Relaxed surfaces of Fe7CrMo12O48 (R3)

Miller indices refer to the conventional cell with roughly a = 9.2 Å, c = 47.9 Å. A slab's termination, or an adsorbate's site, needn't be the most stable one. Unless it was free, the lattice is the bulk crystal's, which may come from another functional.

A (10-14) slab with H2O added as an adsorbate (Cr2Fe14H2Mo24O97, net moment 24 μB), relaxed in r2SCAN+U with the first 40 atoms held:
139
Lattice="9.1462 0 0 0 19.1682 0 0 0 27.9826" pbc="T T F"
O 3.789 2.672 6.121
O 3.763 12.23 6.099
O 0.411 7.252 6.25
O 0.392 16.828 6.282
O 3.061 7.061 7.289
O 3.057 16.663 7.29
O 3.757 0.157 7.425
O 3.743 9.728 7.424
Mo 3.312 1.903 7.54
Mo 1.322 6.631 7.527
Mo 3.302 11.475 7.531
O 1.092 4.835 7.599
O 1.11 14.427 7.637
Mo 1.322 16.223 7.552
O 1.523 2.117 7.755
O 1.513 11.703 7.765
Fe 0.063 3.3 8.15
Fe 4.483 8.071 8.07
Fe 4.48 17.664 8.072
Fe 0.062 12.888 8.16
O 7.606 4.542 8.293
O 7.621 14.163 8.285
O 7.899 1.814 8.354
O 7.897 11.41 8.366
O 5.417 6.349 8.472
O 6.195 9.079 8.504
O 5.41 15.942 8.481
O 6.197 18.665 8.517
O 4.238 2.628 8.891
O 4.245 12.202 8.866
O 0.745 7.364 9.047
O 0.759 16.966 9.074
Mo 6.558 5.395 9.43
Mo 6.575 15.006 9.428
Mo 7.138 0.658 9.464
Mo 7.143 10.229 9.459
O 3.873 8.201 9.856
O 3.863 17.796 9.856
O 0.31 3.43 10.024
O 0.281 13.039 10.038
O 8.398 9.346 10.31
O 7.546 6.498 10.384
O 7.553 16.129 10.358
O 8.372 18.952 10.356
O 5.732 4.265 10.51
O 5.773 13.872 10.527
O 6.07 1.478 10.613
O 6.085 11.011 10.638
Cr 4.558 2.729 10.795
Fe 0.009 7.587 10.826
Fe 4.561 12.334 10.784
Fe 0.015 17.2 10.852
O 3.005 3.922 11.013
O 2.982 13.529 11.037
O 3.366 1.175 11.095
O 3.317 10.737 11.087
Mo 1.291 4.158 11.34
Mo 3.264 8.998 11.339
Mo 3.278 18.599 11.344
O 0.94 5.876 11.417
Mo 1.265 13.762 11.351
O 0.927 15.479 11.439
O 1.59 8.536 11.569
O 1.598 18.163 11.581
O 8.211 7.883 12.567
O 8.237 17.368 12.602
O 4.932 2.783 12.721
O 4.938 12.322 12.742
O 4.181 8.541 12.776
O 4.209 18.118 12.762
O 0.861 3.437 12.878
O 0.817 13.032 12.879
O 7.568 2.734 13.931
O 8.228 5.425 13.994
O 7.557 12.358 13.981
Mo 5.871 2.342 14.14
Mo 7.817 7.125 14.09
Mo 5.884 11.865 14.147
O 8.257 15.032 14.21
Mo 7.91 16.766 14.207
O 5.845 10.127 14.418
O 5.737 0.625 14.482
O 6.102 7.312 14.466
O 6.203 17.069 14.564
Fe 9.128 3.721 14.674
Fe 0.008 13.302 14.699
Fe 4.583 8.557 14.776
Fe 4.561 18.152 14.779
O 3.027 0.3 14.953
O 3.122 9.933 15.007
O 1.666 14.332 15.144
O 1.562 4.84 15.197
O 3.361 7.06 15.213
O 3.399 16.592 15.164
O 9.079 17.641 15.233
O 0.806 2.057 15.337
O 8.826 7.918 15.333
O 0.818 11.576 15.271
O 5.238 3.257 15.533
O 5.192 12.723 15.548
Mo 2.031 1.105 16.171
Mo 2.496 5.906 16.242
Mo 2.042 10.7 16.177
Mo 2.511 15.461 16.194
O 8.287 4.065 16.403
O 8.495 13.498 16.546
O 5.011 8.753 16.691
O 4.844 18.337 16.734
O 7.676 16.245 17.015
O 3.037 2.196 17.14
O 7.668 19.031 17.115
O 3.591 4.915 17.203
Fe 9.028 8.066 17.225
O 1.275 9.477 17.199
O 2.965 11.832 17.176
O 3.587 14.515 17.227
O 1.322 16.293 17.207
Cr 9.049 17.672 17.167
O 1.268 19.076 17.219
O 1.394 6.754 17.332
Fe 4.693 3.275 17.365
Fe 4.668 12.856 17.372
O 7.849 6.631 17.75
O 7.717 9.358 17.728
Mo 7.71 14.588 17.72
Mo 6.033 19.128 17.813
Mo 7.734 4.834 17.918
O 5.557 1.678 18.024
Mo 5.939 9.532 18.008
O 5.494 11.28 18.078
O 6.064 13.984 18.074
O 6.029 4.345 18.215
O 8.713 4.316 19.192
O 8.608 14.699 19.167
O 8.875 17.529 19.203
O 6.121 18.324 19.32
O 5.52 8.802 19.467
H 8.974 16.591 19.461
H 7.972 17.785 19.485

A (10-14) slab with NH3 added as an adsorbate (Cr2Fe14H3Mo24NO96, net moment 24 μB), relaxed in r2SCAN+U with the first 40 atoms held:
140
Lattice="9.1462 0 0 0 19.1682 0 0 0 27.9826" pbc="T T F"
O 5.386 8.632 6.099
O 5.431 18.202 6.116
O 8.734 4.046 6.281
O 8.755 13.744 6.298
O 6.076 4.211 7.305
O 6.071 13.799 7.28
O 5.42 1.544 7.448
O 5.397 11.137 7.423
Mo 5.849 9.391 7.529
Mo 7.809 4.651 7.555
O 8.025 6.449 7.641
Mo 7.792 14.265 7.583
Mo 5.867 18.962 7.556
O 7.639 9.173 7.758
O 7.953 16.057 7.756
O 7.643 18.747 7.828
Fe 4.662 3.187 8.085
Fe 4.656 12.792 8.064
Fe 9.084 7.979 8.154
Cr 9.094 17.546 8.163
O 1.523 6.711 8.27
O 1.257 9.461 8.348
O 1.486 16.311 8.288
O 3.715 14.529 8.447
O 1.214 19.028 8.358
O 2.941 2.173 8.486
O 3.721 4.915 8.467
O 2.944 11.802 8.495
O 4.911 8.666 8.867
O 4.909 18.231 8.88
O 8.379 3.911 9.074
O 8.366 13.481 9.078
Mo 1.985 1.031 9.443
Mo 2.57 5.865 9.413
Mo 2.002 10.642 9.445
Mo 2.565 15.462 9.409
O 5.247 3.081 9.884
O 5.272 12.682 9.853
O 8.876 7.842 10.035
O 8.855 17.431 10.001
O 0.746 1.921 10.311
O 0.742 11.506 10.309
O 1.601 14.33 10.345
O 1.594 4.749 10.359
O 3.38 6.995 10.512
O 3.366 16.575 10.525
O 3.036 0.236 10.623
O 3.068 9.859 10.615
Fe 9.137 3.67 10.842
Fe 4.589 8.532 10.784
Fe 9.131 13.257 10.837
Fe 4.572 18.115 10.817
O 6.168 7.33 11.024
O 6.158 16.908 11.017
O 5.793 0.551 11.132
O 5.847 10.126 11.05
Mo 7.887 7.116 11.346
Mo 5.88 11.862 11.323
Mo 7.879 16.704 11.319
Mo 5.871 2.292 11.363
O 8.247 5.404 11.445
O 8.245 14.993 11.435
O 7.553 2.736 11.579
O 7.546 12.336 11.593
O 0.947 3.418 12.583
O 0.943 12.996 12.568
O 4.215 8.592 12.744
O 4.931 12.287 12.745
O 4.967 2.789 12.793
O 8.315 17.475 12.831
O 4.241 18.102 12.801
O 8.298 7.857 12.88
O 1.572 8.579 13.926
O 0.943 15.505 13.92
O 0.968 5.892 14.015
O 1.607 18.193 13.979
Mo 1.359 4.183 14.099
Mo 3.246 9.046 14.139
Mo 1.345 13.805 14.062
Mo 3.297 18.623 14.199
O 3.383 1.21 14.407
O 3.285 10.782 14.435
O 3.059 13.609 14.435
O 3.067 3.965 14.479
Fe 0.023 17.194 14.617
Cr 4.582 2.731 14.746
Fe 0.017 7.574 14.67
Fe 4.565 12.331 14.741
O 6.069 1.452 14.986
O 6.013 10.92 15.014
O 5.838 13.804 15.048
O 5.765 4.256 15.148
O 7.566 16.091 15.13
O 7.592 6.453 15.184
O 0.339 3.416 15.349
O 8.319 9.259 15.314
O 0.329 13.07 15.334
O 8.35 18.884 15.255
O 3.899 8.184 15.553
O 3.906 17.837 15.656
Mo 7.137 0.636 16.141
Mo 6.609 14.988 16.116
Mo 6.612 5.393 16.199
Mo 7.1 10.175 16.19
O 0.842 7.307 16.416
O 0.807 16.811 16.36
O 4.184 2.618 16.645
O 4.159 12.242 16.664
O 5.424 15.919 17.021
O 5.496 6.395 17.129
O 6.201 18.683 17.118
O 7.921 1.82 17.2
Fe 0.105 3.286 17.236
O 6.172 9.069 17.213
O 7.871 11.428 17.177
Fe 0.072 12.877 17.21
O 7.682 4.532 17.313
O 7.677 14.166 17.267
Fe 4.45 8.071 17.377
Fe 4.496 17.636 17.571
O 1.473 2.052 17.727
O 1.435 11.616 17.662
O 1.227 4.764 17.791
Mo 1.385 6.554 17.941
O 1.183 14.322 17.855
Mo 1.289 16.123 17.928
Mo 3.255 1.885 17.986
O 3.653 9.708 18.013
Mo 3.208 11.449 17.961
O 3.68 0.147 18.113
O 3.099 7.031 18.231
O 2.978 16.622 18.256
O 0.241 16.71 19.129
O 0.412 7.102 19.208
O 3.698 2.651 19.426
O 3.611 12.171 19.432
H 6.454 17.233 19.396
N 5.449 17.36 19.483
H 5.064 16.54 19.941
H 5.282 18.163 20.08

A (10-14) slab with NH3 added as an adsorbate (Cr2Fe14H3Mo24NO96, net moment 24 μB), relaxed in r2SCAN+U with the first 40 atoms held:
140
Lattice="9.1462 0 0 0 19.1682 0 0 0 27.9826" pbc="T T F"
O 5.386 8.632 6.099
O 5.431 18.202 6.116
O 8.734 4.046 6.281
O 8.755 13.744 6.298
O 6.076 4.211 7.305
O 6.071 13.799 7.28
O 5.42 1.544 7.448
O 5.397 11.137 7.423
Mo 5.849 9.391 7.529
Mo 7.809 4.651 7.555
O 8.025 6.449 7.641
Mo 7.792 14.265 7.583
Mo 5.867 18.962 7.556
O 7.639 9.173 7.758
O 7.953 16.057 7.756
O 7.643 18.747 7.828
Fe 4.662 3.187 8.085
Fe 4.656 12.792 8.064
Fe 9.084 7.979 8.154
Cr 9.094 17.546 8.163
O 1.523 6.711 8.27
O 1.257 9.461 8.348
O 1.486 16.311 8.288
O 3.715 14.529 8.447
O 1.214 19.028 8.358
O 2.941 2.173 8.486
O 3.721 4.915 8.467
O 2.944 11.802 8.495
O 4.911 8.666 8.867
O 4.909 18.231 8.88
O 8.379 3.911 9.074
O 8.366 13.481 9.078
Mo 1.985 1.031 9.443
Mo 2.57 5.865 9.413
Mo 2.002 10.642 9.445
Mo 2.565 15.462 9.409
O 5.247 3.081 9.884
O 5.272 12.682 9.853
O 8.876 7.842 10.035
O 8.855 17.431 10.001
O 0.744 1.918 10.309
O 0.744 11.508 10.311
O 1.6 14.33 10.341
O 1.594 4.749 10.362
O 3.38 6.995 10.51
O 3.366 16.576 10.527
O 3.044 0.241 10.618
O 3.058 9.852 10.62
Fe 9.134 3.672 10.841
Fe 4.579 8.535 10.812
Fe 9.134 13.255 10.838
Fe 4.581 18.113 10.79
O 6.17 7.34 11.017
O 6.156 16.9 11.028
O 5.837 0.531 11.074
O 5.803 10.145 11.106
Mo 5.876 2.268 11.348
Mo 7.886 7.119 11.342
Mo 5.875 11.886 11.339
Mo 7.88 16.701 11.323
O 8.244 5.405 11.448
O 8.247 14.992 11.431
O 7.546 2.741 11.587
O 7.554 12.331 11.587
O 0.934 3.388 12.58
O 0.959 13.03 12.568
O 4.945 2.693 12.782
O 4.232 8.525 12.787
O 4.953 12.379 12.755
O 4.221 18.177 12.759
O 8.31 7.884 12.86
O 8.31 17.445 12.852
O 0.978 5.899 13.93
O 1.574 18.184 13.923
O 1.605 8.571 13.993
O 0.923 15.486 14.027
Mo 1.366 4.195 14.068
Mo 1.343 13.782 14.096
Mo 3.251 18.636 14.148
Mo 3.289 9.032 14.195
O 3.081 3.98 14.43
O 3.339 10.787 14.397
O 3.311 1.206 14.453
O 3.055 13.596 14.475
Fe 0.025 7.573 14.634
Cr 4.555 2.716 14.734
Fe 0.007 17.187 14.659
Fe 4.58 12.328 14.759
O 5.992 1.382 15.04
O 5.796 4.195 15.045
O 6.085 10.987 14.951
O 7.57 6.448 15.101
O 5.802 13.853 15.172
O 7.569 16.096 15.203
O 8.36 9.258 15.303
O 0.327 12.976 15.325
O 8.304 18.883 15.266
O 0.359 3.477 15.357
O 3.896 17.759 15.555
O 3.917 8.263 15.655
Mo 6.591 5.372 16.098
Mo 7.137 10.207 16.142
Mo 7.095 0.605 16.184
Mo 6.627 15.008 16.222
O 0.79 7.176 16.383
O 0.827 16.938 16.407
O 4.152 2.683 16.636
O 4.179 12.171 16.679
O 5.434 6.337 17.006
O 6.178 9.12 17.136
O 7.879 1.825 17.197
Fe 0.072 3.284 17.229
O 7.904 11.429 17.175
Fe 0.109 12.871 17.215
O 5.49 15.977 17.161
O 6.188 18.639 17.191
O 7.654 4.546 17.251
O 7.725 14.162 17.323
Fe 4.451 17.661 17.381
Fe 4.491 8.04 17.571
O 1.449 2.027 17.66
O 1.275 14.353 17.691
O 1.452 11.64 17.761
Mo 3.227 1.883 17.943
O 1.149 4.722 17.928
Mo 1.382 16.139 17.907
O 3.686 0.144 18.003
Mo 1.287 6.522 17.96
Mo 3.234 11.446 18.016
O 3.639 9.704 18.125
O 3.082 16.643 18.229
O 2.988 7.003 18.252
O 0.262 7.15 19.163
O 0.391 16.613 19.189
O 3.637 2.62 19.405
H 6.456 7.619 19.379
N 5.458 7.783 19.48
O 3.687 12.188 19.464
H 5.052 6.997 19.977
H 5.332 8.614 20.048

A (10-14) slab with NH3 added as an adsorbate (Cr2Fe14H3Mo24NO96, net moment 24 μB), relaxed in r2SCAN+U with the first 40 atoms held:
140
Lattice="9.1462 0 0 0 19.1682 0 0 0 27.9826" pbc="T T F"
O 3.789 2.672 6.121
O 3.763 12.23 6.099
O 0.411 7.252 6.25
O 0.392 16.828 6.282
O 3.061 7.061 7.289
O 3.057 16.663 7.29
O 3.757 0.157 7.425
O 3.743 9.728 7.424
Mo 3.312 1.903 7.54
Mo 1.322 6.631 7.527
Mo 3.302 11.475 7.531
O 1.092 4.835 7.599
O 1.11 14.427 7.637
Mo 1.322 16.223 7.552
O 1.523 2.117 7.755
O 1.513 11.703 7.765
Fe 0.063 3.3 8.15
Fe 4.483 8.071 8.07
Fe 4.48 17.664 8.072
Fe 0.062 12.888 8.16
O 7.606 4.542 8.293
O 7.621 14.163 8.285
O 7.899 1.814 8.354
O 7.897 11.41 8.366
O 5.417 6.349 8.472
O 6.195 9.079 8.504
O 5.41 15.942 8.481
O 6.197 18.665 8.517
O 4.238 2.628 8.891
O 4.245 12.202 8.866
O 0.745 7.364 9.047
O 0.759 16.966 9.074
Mo 6.558 5.395 9.43
Mo 6.575 15.006 9.428
Mo 7.138 0.658 9.464
Mo 7.143 10.229 9.459
O 3.873 8.201 9.856
O 3.863 17.796 9.856
O 0.31 3.43 10.024
O 0.281 13.039 10.038
O 8.396 9.344 10.31
O 8.377 18.953 10.348
O 7.547 6.498 10.382
O 7.549 16.13 10.368
O 5.738 4.262 10.512
O 5.774 13.872 10.527
O 6.067 1.472 10.615
O 6.088 11.015 10.64
Cr 4.557 2.728 10.792
Fe 0.011 7.589 10.826
Fe 4.564 12.331 10.811
Fe 0.014 17.199 10.847
O 3.012 3.931 11.005
O 2.983 13.54 11.024
O 3.344 1.186 11.069
O 3.321 10.738 11.092
Mo 1.297 4.158 11.334
Mo 3.264 8.997 11.338
Mo 1.267 13.762 11.346
Mo 3.269 18.612 11.329
O 0.94 5.873 11.418
O 0.913 15.479 11.449
O 1.59 8.536 11.569
O 1.595 18.162 11.581
O 8.223 7.869 12.571
O 8.243 17.438 12.607
O 4.924 2.742 12.724
O 4.215 18.145 12.738
O 4.188 8.524 12.762
O 4.887 12.329 12.791
O 0.875 3.424 12.87
O 0.827 13.007 12.863
O 7.57 2.72 13.901
O 8.24 5.401 13.991
O 7.515 12.347 13.979
Mo 5.887 2.277 14.119
Mo 7.821 7.102 14.085
O 8.251 15.011 14.095
Mo 7.851 16.717 14.147
Mo 5.84 11.859 14.202
O 5.818 0.543 14.413
O 6.105 7.283 14.444
O 5.812 10.108 14.44
O 6.134 16.916 14.495
Fe 9.133 3.699 14.653
Fe 9.129 13.255 14.657
Fe 4.572 18.135 14.739
Fe 4.583 8.534 14.762
O 3.091 0.336 14.98
O 3.089 9.867 14.994
O 3.323 16.632 15.045
O 1.621 14.329 15.146
O 1.569 4.789 15.21
O 3.361 7.008 15.162
O 0.779 11.535 15.237
O 0.802 2.011 15.298
O 8.82 7.888 15.342
O 8.888 17.544 15.356
O 5.244 3.14 15.539
O 5.199 12.658 15.642
Mo 2.006 10.66 16.145
Mo 2.533 15.471 16.123
Mo 2.032 1.104 16.168
Mo 2.523 5.87 16.223
O 8.29 3.991 16.388
O 8.416 13.522 16.448
O 4.999 8.645 16.685
O 4.944 18.245 16.664
O 2.92 11.805 17.119
O 3.698 14.572 17.082
O 2.982 2.212 17.166
O 3.646 4.891 17.168
Fe 9.042 8.009 17.232
O 1.245 9.456 17.201
O 1.413 16.304 17.224
Cr 9.088 17.607 17.212
O 1.265 19.044 17.188
O 1.436 6.73 17.323
Fe 4.701 3.217 17.369
Fe 4.633 12.834 17.559
O 7.859 16.168 17.556
O 7.699 18.858 17.583
O 7.889 6.542 17.754
O 7.702 9.254 17.767
Mo 7.758 4.749 17.915
Mo 7.826 14.393 17.884
Mo 5.939 19.017 17.938
O 5.495 1.591 18.02
Mo 5.917 9.423 18.009
O 5.477 11.159 18.071
O 6.053 4.26 18.224
O 6.15 13.864 18.225
O 8.749 4.218 19.175
O 8.842 14.027 19.195
H 2.735 13.293 19.434
O 5.583 18.274 19.413
O 5.469 8.71 19.474
N 3.724 13.076 19.5
H 4.185 13.834 19.989
H 3.826 12.233 20.055

A (10-14) slab with NH3 added as an adsorbate (Cr2Fe14H3Mo24NO96, net moment 24 μB), relaxed in r2SCAN+U with the first 40 atoms held:
140
Lattice="9.1462 0 0 0 19.1682 0 0 0 27.9826" pbc="T T F"
O 5.386 8.632 6.099
O 5.431 18.202 6.116
O 8.734 4.046 6.281
O 8.755 13.744 6.298
O 6.076 4.211 7.305
O 6.071 13.799 7.28
O 5.42 1.544 7.448
O 5.397 11.137 7.423
Mo 5.849 9.391 7.529
Mo 7.809 4.651 7.555
O 8.025 6.449 7.641
Mo 7.792 14.265 7.583
Mo 5.867 18.962 7.556
O 7.639 9.173 7.758
O 7.953 16.057 7.756
O 7.643 18.747 7.828
Fe 4.662 3.187 8.085
Fe 4.656 12.792 8.064
Fe 9.084 7.979 8.154
Cr 9.094 17.546 8.163
O 1.523 6.711 8.27
O 1.257 9.461 8.348
O 1.486 16.311 8.288
O 3.715 14.529 8.447
O 1.214 19.028 8.358
O 2.941 2.173 8.486
O 3.721 4.915 8.467
O 2.944 11.802 8.495
O 4.911 8.666 8.867
O 4.909 18.231 8.88
O 8.379 3.911 9.074
O 8.366 13.481 9.078
Mo 1.985 1.031 9.443
Mo 2.57 5.865 9.413
Mo 2.002 10.642 9.445
Mo 2.565 15.462 9.409
O 5.247 3.081 9.884
O 5.272 12.682 9.853
O 8.876 7.842 10.035
O 8.855 17.431 10.001
O 0.744 1.918 10.311
O 0.751 11.509 10.323
O 1.598 14.329 10.336
O 1.595 4.749 10.362
O 3.381 6.994 10.507
O 3.367 16.576 10.526
O 3.041 0.241 10.619
O 3.065 9.854 10.613
Fe 9.138 3.669 10.842
Fe 4.589 8.532 10.785
Fe 9.133 13.257 10.847
Fe 4.58 18.113 10.791
O 6.17 7.332 11.013
O 6.159 16.918 11.041
O 5.815 0.546 11.102
O 5.813 10.14 11.091
Mo 7.886 7.114 11.344
Mo 5.867 11.879 11.34
Mo 7.884 16.702 11.324
Mo 5.873 2.283 11.359
O 8.245 5.4 11.442
O 8.234 14.989 11.422
O 7.549 2.74 11.584
O 7.54 12.333 11.593
O 0.944 3.393 12.583
O 0.932 13.078 12.587
O 4.208 8.527 12.743
O 4.96 2.738 12.799
O 4.927 12.341 12.762
O 8.343 17.435 12.846
O 4.207 18.156 12.755
O 8.289 7.85 12.882
O 1.557 8.582 13.924
O 0.976 5.886 13.966
O 1.576 18.177 13.951
Mo 1.364 4.179 14.086
Mo 3.25 8.98 14.146
O 0.93 15.466 14.149
Mo 3.255 18.631 14.149
Mo 1.266 13.732 14.173
O 3.328 1.204 14.435
O 3.075 3.968 14.462
O 3.376 10.7 14.482
O 2.964 13.437 14.579
Fe 0.021 7.55 14.666
Fe 0.007 17.175 14.673
Cr 4.562 2.715 14.755
Fe 4.587 12.315 14.77
O 6.105 10.955 14.943
O 6.004 1.395 15.033
O 5.775 4.211 15.139
O 5.769 13.859 15.135
O 7.595 6.416 15.169
O 7.525 16.12 15.152
O 8.301 18.892 15.233
O 8.343 9.218 15.342
O 0.129 12.92 15.267
O 0.353 3.436 15.357
O 3.859 8.07 15.55
O 3.909 17.754 15.552
Mo 7.103 0.599 16.171
Mo 6.621 5.354 16.187
Mo 7.103 10.159 16.163
Mo 6.624 15.007 16.178
O 0.857 7.202 16.399
O 0.725 16.995 16.485
O 4.153 2.624 16.653
O 4.331 12.114 16.725
O 5.511 6.348 17.133
O 6.114 9.05 17.124
O 7.899 1.798 17.198
Fe 0.106 3.247 17.239
O 7.852 11.36 17.226
Fe 0.097 12.786 17.25
O 1.458 14.275 17.242
O 5.509 15.959 17.161
O 6.195 18.625 17.17
O 7.69 4.5 17.304
O 1.505 11.436 17.262
O 7.751 14.18 17.253
Fe 4.441 7.996 17.363
Fe 4.468 17.637 17.37
O 1.459 1.983 17.697
Mo 1.431 15.985 17.782
O 1.207 4.698 17.872
Mo 3.186 11.335 17.863
O 3.692 0.088 18.042
Mo 3.239 1.831 17.971
Mo 1.381 6.493 17.951
O 3.646 9.61 18.062
O 3.1 6.946 18.228
O 3.087 16.574 18.162
O 0.416 7.109 19.195
O 0.466 16.057 19.178
O 3.659 2.568 19.428
O 3.235 12.12 19.37
N 0.078 12.919 19.394
H 9.036 13.882 19.666
H 8.509 12.322 19.797
H 0.98 12.652 19.786

A (10-14) slab with NH3 added as an adsorbate (Cr2Fe14H3Mo24NO96, net moment 24 μB), relaxed in r2SCAN+U with the first 40 atoms held:
140
Lattice="9.1462 0 0 0 19.1682 0 0 0 27.9826" pbc="T T F"
O 5.386 8.632 6.099
O 5.431 18.202 6.116
O 8.734 4.046 6.281
O 8.755 13.744 6.298
O 6.076 4.211 7.305
O 6.071 13.799 7.28
O 5.42 1.544 7.448
O 5.397 11.137 7.423
Mo 5.849 9.391 7.529
Mo 7.809 4.651 7.555
O 8.025 6.449 7.641
Mo 7.792 14.265 7.583
Mo 5.867 18.962 7.556
O 7.639 9.173 7.758
O 7.953 16.057 7.756
O 7.643 18.747 7.828
Fe 4.662 3.187 8.085
Fe 4.656 12.792 8.064
Fe 9.084 7.979 8.154
Cr 9.094 17.546 8.163
O 1.523 6.711 8.27
O 1.257 9.461 8.348
O 1.486 16.311 8.288
O 3.715 14.529 8.447
O 1.214 19.028 8.358
O 2.941 2.173 8.486
O 3.721 4.915 8.467
O 2.944 11.802 8.495
O 4.911 8.666 8.867
O 4.909 18.231 8.88
O 8.379 3.911 9.074
O 8.366 13.481 9.078
Mo 1.985 1.031 9.443
Mo 2.57 5.865 9.413
Mo 2.002 10.642 9.445
Mo 2.565 15.462 9.409
O 5.247 3.081 9.884
O 5.272 12.682 9.853
O 8.876 7.842 10.035
O 8.855 17.431 10.001
O 0.752 1.92 10.321
O 1.59 4.749 10.349
O 0.741 11.505 10.31
O 1.601 14.33 10.346
O 3.38 6.995 10.513
O 3.368 16.575 10.522
O 3.04 0.236 10.618
O 3.065 9.859 10.615
Fe 4.587 8.53 10.784
Fe 9.133 13.253 10.835
Fe 4.581 18.115 10.791
Fe 9.136 3.672 10.853
O 6.17 7.348 11.04
O 6.161 16.904 11.017
O 5.8 0.547 11.12
O 5.829 10.139 11.072
Mo 7.891 7.117 11.348
Mo 5.876 11.874 11.334
Mo 7.881 16.699 11.322
Mo 5.861 2.288 11.368
O 8.235 5.402 11.437
O 8.246 14.988 11.428
O 7.539 2.741 11.591
O 7.547 12.335 11.591
O 0.936 3.476 12.59
O 0.951 12.998 12.568
O 4.199 8.579 12.738
O 4.935 2.752 12.798
O 4.945 12.318 12.765
O 4.217 18.101 12.76
O 8.338 7.845 12.875
O 8.302 17.438 12.855
O 1.567 18.185 13.921
O 1.579 8.537 13.969
O 0.929 15.476 13.973
Mo 3.249 9.029 14.145
Mo 1.342 13.774 14.082
Mo 1.289 4.111 14.183
O 0.935 5.844 14.186
Mo 3.261 18.569 14.154
O 3.283 10.768 14.433
O 3.41 1.124 14.487
O 3.055 13.59 14.457
O 2.992 3.82 14.566
Fe 0 7.548 14.694
Fe 0.017 17.165 14.653
Cr 4.582 2.692 14.769
Fe 4.562 12.318 14.766
O 6.092 1.418 14.966
O 6.009 10.93 15.016
O 5.735 4.239 15.135
O 7.509 6.489 15.127
O 5.808 13.816 15.155
O 7.579 16.059 15.195
O 0.169 3.266 15.27
O 8.312 9.278 15.262
O 0.332 12.995 15.333
O 8.342 18.845 15.296
O 3.931 8.166 15.545
O 3.858 17.653 15.558
Mo 7.106 0.588 16.155
Mo 6.605 5.385 16.163
Mo 7.104 10.163 16.175
Mo 6.639 14.968 16.21
O 0.85 16.827 16.388
O 0.69 7.382 16.519
O 4.301 2.55 16.693
O 4.145 12.189 16.685
O 6.134 18.617 17.096
O 7.852 1.757 17.249
O 7.747 4.556 17.225
O 1.473 4.667 17.216
O 5.511 6.354 17.156
O 6.19 9.035 17.188
O 7.885 11.394 17.181
Fe 0.109 12.821 17.218
O 5.51 15.93 17.167
O 1.505 1.816 17.289
Fe 0.106 3.185 17.251
O 7.727 14.119 17.312
Fe 4.472 8.032 17.365
Fe 4.447 17.588 17.371
O 1.44 11.553 17.717
Mo 1.432 6.367 17.789
O 1.254 14.277 17.777
Mo 3.196 1.758 17.86
Mo 1.382 16.072 17.918
O 3.676 9.649 18.042
Mo 3.22 11.388 17.994
O 3.691 0.042 18.073
O 3.086 6.971 18.152
O 3.088 16.552 18.226
O 0.489 6.395 19.204
O 0.396 16.618 19.177
O 3.253 2.563 19.357
N 0.121 3.345 19.385
O 3.635 12.105 19.462
H 9.095 4.314 19.647
H 8.563 2.761 19.821
H 1.034 3.08 19.753
